Relaxed point defects in Mg2Te3O8 (C2/c)

Each is one defect in a periodic cell, named by the atoms that it adds and removes. Nearby atoms may have rearranged, and its site needn't be the most stable one. Unless it was free, the lattice is the bulk crystal's, which may come from another functional.

Te in place of one Mg atom (Mg11O48Te19, charge +1, atomic moments summing to 0.6 μB), loosely relaxed in r2SCAN:
78
Lattice="6.3199 -7.8474 -0.0046 6.3199 7.8474 -0.0046 -1.7122 0 11.4892" pbc="T T T"
O 9.547 -2.599 0.28
O 3.251 0.001 0.269
O 9.626 2.646 0.268
Te 1.531 0.83 0.441
Te 7.924 -1.624 0.645
Te 7.981 3.59 0.621
O 1.159 -0.814 1.402
O 7.519 -3.307 1.592
Mg 3.11 -1.646 1.621
O 11.392 0.333 1.624
Mg 9.476 0.999 1.648
O 7.544 1.926 1.55
O 5.046 -2.198 1.737
O 5.033 2.962 1.716
Mg 3.123 3.615 1.677
O 2.179 1.723 2.108
O 8.511 -0.758 2.192
O 8.583 4.445 2.179
Te 5.703 6.706 2.631
Te 5.892 -3.404 2.879
Te 5.948 1.836 2.897
O 3.069 -0.791 3.532
O 9.62 1.856 3.483
O 3.192 4.413 3.576
Mg 8.625 -1.613 4.039
O 0.361 0.412 3.951
Te 2.142 0.974 3.951
O 6.804 3.04 4.028
Mg 8.698 3.625 4.036
O 6.719 -2.242 4.075
O 10.553 -0.764 4.074
O 4.227 -3.27 4.229
O 4.396 2.024 4.297
Te 10.198 0.936 4.997
Te 3.818 -1.673 5.22
Te 3.905 3.701 5.166
O 8.55 0.048 5.397
O 2.155 -2.568 5.487
O 2.277 2.807 5.682
O 8.813 2.579 6.034
O 8.767 -2.578 6.087
O 2.372 -0.075 6.144
Te 7.152 -3.582 6.43
Te 7.162 1.646 6.378
Te 0.698 -1 6.477
O 4.13 -2.747 7.314
O 6.673 -1.888 7.318
O 6.719 3.305 7.317
Mg 2.27 -3.62 7.439
O 0.347 0.7 7.373
Mg 8.623 -0.997 7.453
O 10.577 -0.421 7.5
Mg 2.298 1.654 7.514
O 4.231 2.296 7.45
O 7.744 0.777 7.936
O 7.641 -4.455 8.016
O 1.259 -1.89 8.012
Te 4.996 -6.972 8.617
Te 5.067 -1.709 8.617
Te 5.079 3.445 8.646
O 2.479 -4.489 9.254
O 8.681 -1.87 9.275
O 2.449 0.758 9.299
O 5.82 -3 9.731
Mg 7.766 -3.628 9.822
Mg 1.525 -1.002 9.803
Mg 7.824 1.602 9.786
O 5.91 2.247 9.81
O 3.402 -1.929 9.875
O -0.382 -0.211 9.876
O 9.723 0.666 9.932
O 3.414 3.31 9.946
Te 3.014 -3.604 10.815
Te 9.266 -1.025 10.841
Te 2.986 1.648 10.863
O 1.356 -2.677 11.15
O 7.625 -0.067 11.169
O 1.313 2.55 11.183
